Relaxed structures: Y3Au on amorphous HfO2

The learned potential PET-MAD made the oxide and the electrode by melting and quenching. DFT then relaxed the atoms toward forces of 0.1 eV/Å.

A periodic stack of oxide and electrode (Au11Hf42O84Y31), relaxed in r2SCAN:
168
Lattice="10.5 0 0 0 10.5 0 0 0 25.6811" pbc="T T T"
O 6.472 5.396 0.027
O 7.044 1.358 0.134
Hf 8.539 5.909 0.307
O 1.448 6.584 0.273
O 3.718 4.301 0.433
O 8.429 3.845 0.738
Hf 6.396 3.344 0.833
Hf 5.565 0.171 0.876
O 1.635 9.016 0.995
O 9.55 8.518 1.25
O 6.965 9.026 1.162
O 4.299 9.089 1.199
O 4.773 2.102 1.291
Hf 5.758 7.138 1.307
O 2.16 1.32 1.386
Hf 10.357 3.674 1.464
O 3.806 6.695 1.542
O 10.047 5.684 1.675
Hf 0.329 10.408 1.725
O 7.626 6.599 2.124
Hf 0.727 7.458 2.201
O 5.694 4.82 2.291
O 10.31 1.935 2.404
Hf 3.483 4.927 2.535
O 1.642 3.803 2.596
O 7.088 2.64 2.801
O 8.824 10.439 2.819
O 5.679 0.191 2.873
Hf 8.04 8.559 2.954
O 5.744 8.035 3.336
Hf 4.081 9.306 3.318
Hf 2.198 1.923 3.397
O 1.664 6.03 3.546
O 1.24 0.216 3.554
Hf 7.296 4.82 3.63
O 2.28 8.353 3.64
O 9.232 3.894 3.7
Hf 8.787 1.724 3.772
O 3.847 3.215 3.825
O 9.791 7.716 3.919
Hf 5.524 1.922 4.104
O 4.169 5.787 4.176
O 3.719 0.646 4.253
Hf 0.677 4.528 4.568
Hf 0.514 9.347 4.817
O 6.155 3.875 4.929
O 7.406 6.339 4.899
O 7.692 8.899 4.928
O 1.144 2.623 5.014
O 7.215 1.291 5.082
Hf 2.837 6.961 5.215
O 9.725 0.687 5.332
O 4.109 8.687 5.341
Hf 6.01 7.851 5.644
Hf 4.341 4.324 5.84
O 2.289 5 5.884
O 9.982 5.37 5.871
Hf 9.061 7.154 5.935
O 1.104 7.632 5.992
O 4.751 2.083 6.152
O 1.84 10.291 6.207
O 4.898 6.28 6.385
Hf 8.056 10.392 6.399
Hf 3.933 0.19 6.481
O 9.645 9.023 6.645
O 5.901 9.855 6.688
Y 0.586 1.597 7.017
O 7.305 7.571 7.273
Y 0.695 5.395 7.766
Y 6.205 2.405 8.009
Y 1.523 8.806 7.987
Y 5.95 5.925 8.368
Au 8.616 0.804 8.924
Y 9.022 8.126 8.958
Y 6.008 9.465 9.013
Au 3.497 0.517 9.122
Au 3.104 6.502 9.081
Y 3.092 3.457 9.493
Y 8.996 3.41 10.428
Au 6.164 4.027 10.515
Y 0.887 0.769 10.557
Y 0.719 6.253 11.12
Y 3.485 8.543 11.113
Y 5.16 1.469 11.601
Y 7.229 6.789 11.614
Y 8.357 10.149 11.778
Au 0.657 8.877 12.206
Y 4.288 4.835 12.556
Au 5.776 9.195 12.642
Y 1.3 3.329 12.948
Au 7.002 4.671 13.541
Y 2.966 0.305 14.052
Y 2.194 7.012 14.165
Y 8.611 2.315 14.256
Au 5.279 2.438 14.473
Y 9.417 5.877 14.573
Y 5.635 7.077 14.872
Y 10.138 9.513 14.929
Y 6.394 10.35 15.273
Au 0.842 2.042 15.597
Y 3.172 3.828 15.805
Au 3.528 8.68 16.108
Au 8.078 7.736 16.384
Y 6.857 4.284 16.596
Y 0.972 7.398 17.279
Y 2.17 0.275 17.506
Y 10.109 3.672 17.859
Y 9.188 9.909 18.232
O 8.17 4.589 18.282
Y 5.384 7.964 18.355
O 0.147 5.734 18.554
Hf 8.476 6.52 18.906
O 3.036 1.393 19.146
O 7.459 8.51 19.198
O 5.139 9.9 19.617
O 9.916 2.422 19.732
O 6.434 6.225 19.658
O 1.663 3.872 20.224
Hf 4.643 1.326 20.343
O 6.761 1.286 20.345
Hf 1.316 1.813 20.268
O 8.814 10.363 20.423
Hf 0.866 6.143 20.471
O 4.833 3.478 20.596
Hf 6.833 9.639 20.692
O 9.337 5.885 20.841
O 2.909 6.163 20.949
Hf 8.578 1.874 21.098
Hf 6.243 4.946 21.107
O 7.742 3.689 21.434
O 2.989 9.73 21.441
Hf 3.126 4.135 21.643
O 2.967 1.972 21.662
Hf 10.028 9.169 21.659
O 0.376 0.61 21.783
O 1.016 7.811 21.796
O 5.268 8.165 21.972
Hf 3.159 7.875 22.127
O 8.015 8.553 22.051
O 5.175 0.708 22.302
O 0.848 5.159 22.437
Hf 9.205 4.82 22.538
O 4.789 5.235 22.457
O 9.86 2.901 22.745
O 7.299 5.865 22.773
O 8.14 1.132 22.986
Hf 3.233 0.359 23.056
Hf 6.676 7.763 23.362
O 2.997 3.858 23.738
O 9.85 9.612 23.676
Hf 10.323 1.169 23.763
Hf 6.373 1.315 23.84
O 2.987 6.461 23.949
O 2.974 9.025 23.906
O 1.803 1.292 24.182
O 6.686 9.754 24.349
O 5.812 3.253 24.433
Hf 4.716 5.135 24.448
Hf 1.383 5.193 24.412
O 9.77 5.359 24.448
O 4.37 0.861 24.807
O 8.138 7.539 24.84
O 5.162 7.288 24.929
Hf 8.548 9.48 25.37
Hf 3.023 2.361 25.62
O 1.067 3.501 25.567
Hf 2.969 7.912 25.606
O 9.801 0.648 25.67

A periodic stack of oxide and electrode (Au11Hf42O84Y31), relaxed in r2SCAN:
168
Lattice="10.5 0 0 0 10.5 0 0 0 25.9875" pbc="T T T"
O 3.423 4.226 0.082
O 6.508 4.351 0.106
O 4.936 9.46 0.127
Hf 1.409 0.206 0.242
Hf 1.238 4.016 0.193
O 9.987 8.268 0.236
O 9.818 0.669 0.489
Hf 4.928 5.535 0.661
O 3.439 7.075 0.662
Hf 1.243 7.399 0.933
Hf 7.892 7.816 0.925
O 5.782 1.621 1.232
Hf 8.473 4.05 1.195
O 8.695 6.03 1.258
Hf 3.918 2.634 1.397
O 5.946 7.228 1.409
O 10.252 3.084 1.643
O 2.427 9.157 1.756
O 0.873 5.469 1.923
Hf 4.392 8.577 1.948
O 2.13 3.119 1.966
O 1.108 0.533 2.302
O 4.743 4.436 2.358
Hf 9.724 1.228 2.464
O 7.87 2.776 2.659
O 8.32 8.222 2.775
O 7.982 0.257 2.915
O 0.517 7.808 2.853
O 5.228 10.056 2.979
Hf 6.327 1.503 3.231
Hf 9.436 6.447 3.237
O 4.335 2.106 3.348
Hf 0.992 4.002 3.457
Hf 1.456 9.435 3.647
O 7.52 5.652 3.938
O 3.663 8.131 3.865
O 10.081 2.536 4.244
O 2.667 5.34 4.155
O 10.17 10.301 4.271
Hf 4.229 3.973 4.356
Hf 8.365 3.895 4.523
O 6.3 3.164 4.632
Hf 8.145 9.413 4.556
O 10.32 5.253 4.684
O 2.322 2.961 4.777
O 6.503 0.444 5.02
Hf 4.724 9.667 5.006
O 2.68 10.4 5.003
O 6.383 8.382 5.102
O 8.866 7.534 5.16
O 5 5.739 5.43
Hf 3.161 6.829 5.416
O 1.399 7.882 5.557
Hf 6.904 6.505 5.673
Hf 9.851 1.318 6.009
O 8.178 2.467 6.127
Hf 2.874 1.731 6.263
O 4.423 3.136 6.36
O 8.252 5.117 6.402
O 8.714 10.231 6.404
Hf 6.132 1.95 6.505
O 4.574 0.552 6.57
Y 10.254 6.483 6.555
O 3.991 8.444 6.561
O 1.101 0.879 6.933
Y 1.871 9.271 7.304
Y 8.424 3.691 8.134
Y 4.13 4.359 8.274
Y 5.057 9.538 8.412
Y 8.468 10.313 8.649
Y 0.807 2.101 8.962
Au 10.376 8.169 8.982
Au 6.296 1.72 9.276
Y 1.172 5.787 9.96
Y 7.982 7.049 10.131
Y 3.661 1.521 10.551
Au 9.406 4.278 10.829
Y 4.372 7.316 10.965
Y 1.296 9.423 11.131
Au 3.577 4.49 11.164
Y 6.413 3.975 11.288
Y 6.473 10.124 11.95
Y 9.067 1.989 12.556
Au 6.646 7.281 12.694
Y 1.494 3.709 12.846
Au 1.586 7.02 12.939
Au 1.384 0.854 13.426
Y 9.134 5.821 13.392
Y 4.594 5.562 13.988
Y 3.456 9.163 13.974
Y 4.43 2.077 14.226
Au 7.07 3.575 14.277
Y 10.039 9.28 14.306
Y 6.665 8.523 15.213
Y 10.341 3.321 15.701
Au 2.642 3.851 15.718
Y 7.504 1.278 15.977
Y 1.865 6.762 16.181
Au 4.819 0.036 16.317
Y 1.886 0.623 16.602
Y 7.467 5.255 16.634
Au 10.357 5.407 17.741
Y 4.587 3.535 17.757
Y 9.12 8.176 17.839
Y 4.801 8.235 18.186
O 2.725 7.321 18.387
O 1.489 0.522 19.014
Y 10.192 2.255 19.095
O 4.09 5.135 19.317
Hf 1.847 8.986 19.328
O 4.5 2.231 19.514
Hf 2.109 5.708 19.504
O 8.783 8.605 19.961
O 1.678 3.006 20.053
O 6.721 3.909 20.228
Hf 5.809 5.774 20.165
O 8.386 1.362 20.276
Hf 2.852 1.393 20.376
O 5.15 7.811 20.403
O 9.861 3.819 20.525
O 1.094 7.302 20.471
Hf 6.187 1.843 20.639
O 6.446 10.29 21.07
O 2.538 9.674 21.218
O 7.687 6.168 21.289
Hf 9.708 7.376 21.342
Hf 8.464 10.161 21.352
O 2.387 5.102 21.486
Hf 4.658 9.426 21.609
Hf 8.28 4.123 21.662
O 10.417 9.412 21.727
O 4.464 1.126 21.777
Hf 0.944 3.641 21.968
O 5.19 5.72 22.125
O 2.059 1.883 22.318
O 6.962 2.625 22.373
O 9.969 5.464 22.39
O 8.131 8.333 22.578
O 9.743 2.877 22.917
Hf 1.53 9.071 23.035
Hf 6.692 6.812 23.116
Hf 3.401 5.354 23.211
O 2.829 7.376 23.227
O 5.48 8.48 23.261
O 8.573 0.286 23.382
O 10.498 7.655 23.474
O 4.434 3.512 23.644
O 7.613 4.861 23.577
O 3.401 10.016 23.567
Hf 3.493 1.63 23.774
O 1.762 4.26 23.811
Hf 6.41 3.294 24.215
O 5.475 1.328 24.273
Hf 9.737 5.815 24.35
Hf 9.154 9.041 24.328
O 0.391 10.359 24.276
Hf 9.644 1.73 24.535
O 4.968 6.33 24.63
O 8.119 7.067 24.761
Hf 3.961 8.236 24.757
O 1.072 2.124 25.271
O 7.742 2.084 25.312
O 2.008 8.82 25.31
O 9.666 4.054 25.408
O 0.925 5.993 25.462
O 7.655 9.461 25.707
Hf 6.341 0.46 25.753
O 3.246 1.235 25.93

A periodic stack of oxide and electrode (Au11Hf42O84Y31), relaxed in r2SCAN:
168
Lattice="10.5 0 0 0 10.5 0 0 0 25.6172" pbc="T T T"
Hf 8.891 9.219 0.04
Hf 3.863 3.676 0.097
O 10.457 7.654 0.211
O 2.135 4.813 0.266
Hf 6.163 6.4 0.413
O 2.341 10.094 0.573
O 2.455 7.417 0.886
O 7.366 8.128 1.06
O 4.986 0.038 1.183
O 7.718 0.344 1.191
O 2.727 2.03 1.32
O 5.446 2.722 1.258
O 10.182 4.532 1.301
O 7.625 5.122 1.349
O 4.823 8.076 1.307
O 0.256 1.812 1.545
O 4.799 5.524 1.796
O 9.979 9.528 1.932
Hf 1.522 3.686 1.997
Hf 0.597 7.822 2.13
Hf 3.193 0.253 2.349
Hf 6.294 9.35 2.381
Hf 9.191 0.896 2.59
Hf 3.746 6.988 2.657
Hf 4.824 3.633 2.943
Hf 8.922 4.882 2.877
O 1.846 6.102 2.9
O 2.085 8.972 3.137
O 8.598 2.793 3.172
O 9.684 6.77 3.312
O 4.639 10.027 3.577
O 2.874 3.61 3.716
O 0.345 4.149 3.687
O 5.689 7.807 3.653
O 7.711 10.206 3.674
O 2.289 1.004 3.999
O 5.837 4.789 4.229
O 10.069 0.795 4.53
O 4.88 2.159 4.455
O 3.637 6.444 4.674
Hf 1.975 5.191 4.762
O 8.7 4.88 5.017
Hf 1.431 9.895 4.994
Hf 9.684 2.977 5.067
O 10.264 8.766 5.164
Hf 4.957 8.793 5.282
Hf 2.859 2.289 5.542
Hf 9.443 6.792 5.527
Hf 8.509 9.981 5.556
O 1.068 3.276 5.895
Hf 5.123 5.402 5.945
Hf 6.04 1.718 5.995
O 8.107 1.765 5.985
O 0.788 6.154 6.021
O 7.997 8.1 6.016
O 3.104 9.212 5.956
O 6.266 10.146 6.04
O 3.341 4.329 6.285
O 1.669 0.761 6.49
O 5.366 7.326 6.579
O 5.941 3.597 6.779
O 4.205 1.587 6.96
Y 10.35 1.483 7.564
Y 7.94 4.134 7.561
Y 0.902 4.716 7.803
Y 7.04 7.658 8
Y 3.149 10.464 8.062
Y 4.298 3.434 8.567
Au 9.377 6.222 9.199
Au 6.351 5.361 9.783
Y 8.269 0.064 9.996
Y 0.403 8.692 9.992
Y 3.779 6.816 10.082
Y 1.274 1.796 10.546
Au 5.887 8.982 10.539
Y 8.353 3.378 10.906
Au 3.046 9.577 10.956
Y 5.155 1.315 11.177
Y 0.822 5.226 11.383
Y 8.036 7.186 11.668
Au 3.064 3.33 12.182
Y 5.399 4.97 12.546
Au 10.355 10.421 12.496
Y 1.888 7.969 13.121
Y 7.681 0.714 13.319
Y 2.747 0.764 13.601
Y 5.315 8.498 13.573
Au 7.648 3.639 13.703
Y 10.377 2.859 13.893
Au 10.313 5.912 14.05
Y 9.114 8.677 14.593
Y 2.673 4.528 14.779
Y 5.386 2.364 15.124
Y 7.217 5.84 15.544
Au 4.228 6.69 15.742
Au 6.783 9.902 15.904
Y 1.166 7.32 16.333
Y 0.668 0.329 16.396
Au 2.878 2.093 16.545
Y 3.915 9.572 16.721
Y 7.587 1.637 17.714
Y 4.677 4.744 18.033
Y 8.537 8.138 17.971
Y 0.882 3.967 18.154
O 0.433 7.305 18.442
Hf 1.457 9.091 19.039
O 3.61 9.807 19.014
O 6.112 1.053 19.288
Hf 2.856 1.421 19.349
O 9.742 4.693 19.333
O 8.817 2.031 19.53
O 1.172 2.399 19.6
O 6.689 8.446 19.552
O 9.789 9.5 19.593
O 3.985 3.294 19.67
O 6.83 4.084 19.671
O 1.829 5.171 19.903
O 8.687 6.988 19.932
O 4.702 5.908 20.226
Hf 6.665 6.318 20.203
Hf 5.392 9.832 20.19
Hf 10.362 0.947 20.287
Hf 0.197 6.45 20.305
Hf 5.766 2.608 20.56
O 1.743 0.018 20.756
Hf 8.744 3.739 20.775
O 1.759 7.845 20.757
O 4.29 1.109 21.147
Hf 8.537 8.892 21.129
Hf 3.254 4.816 21.235
O 6.829 10.046 21.647
O 7.41 5.102 21.841
O 10.09 5.083 21.796
O 4.414 8.92 21.807
O 10.108 2.467 21.871
O 2.315 3.054 21.929
O 9.38 0.086 21.96
O 7.11 7.496 21.99
O 9.936 7.671 22.006
O 7.253 2.399 22.082
O 4.888 3.73 22.13
Hf 2.498 9.119 22.138
Hf 3.529 1.794 22.956
O 2.163 5.428 22.993
Hf 8.704 6.322 22.989
Hf 0.716 3.843 23.056
Hf 6.361 8.999 23.341
O 2.29 0.289 23.44
Hf 8.851 1.514 23.4
Hf 6.509 3.945 23.47
O 2.488 8.068 23.927
O 8.238 8.172 24.049
O 7.459 0.076 24.278
O 5.024 2.367 24.271
O 10.287 5.478 24.318
O 4.91 10.257 24.254
O 2.352 2.679 24.448
O 7.52 5.596 24.534
O 5.357 7.654 24.522
O 10.278 2.709 24.55
O 10.045 0.198 24.784
O 5.192 4.929 24.829
O 7.565 2.687 24.906
Hf 1.522 6.484 24.869
Hf 3.804 8.881 25.328
Hf 1.24 1.182 25.409
Hf 8.91 4.235 25.366
Hf 6.128 1.163 25.536
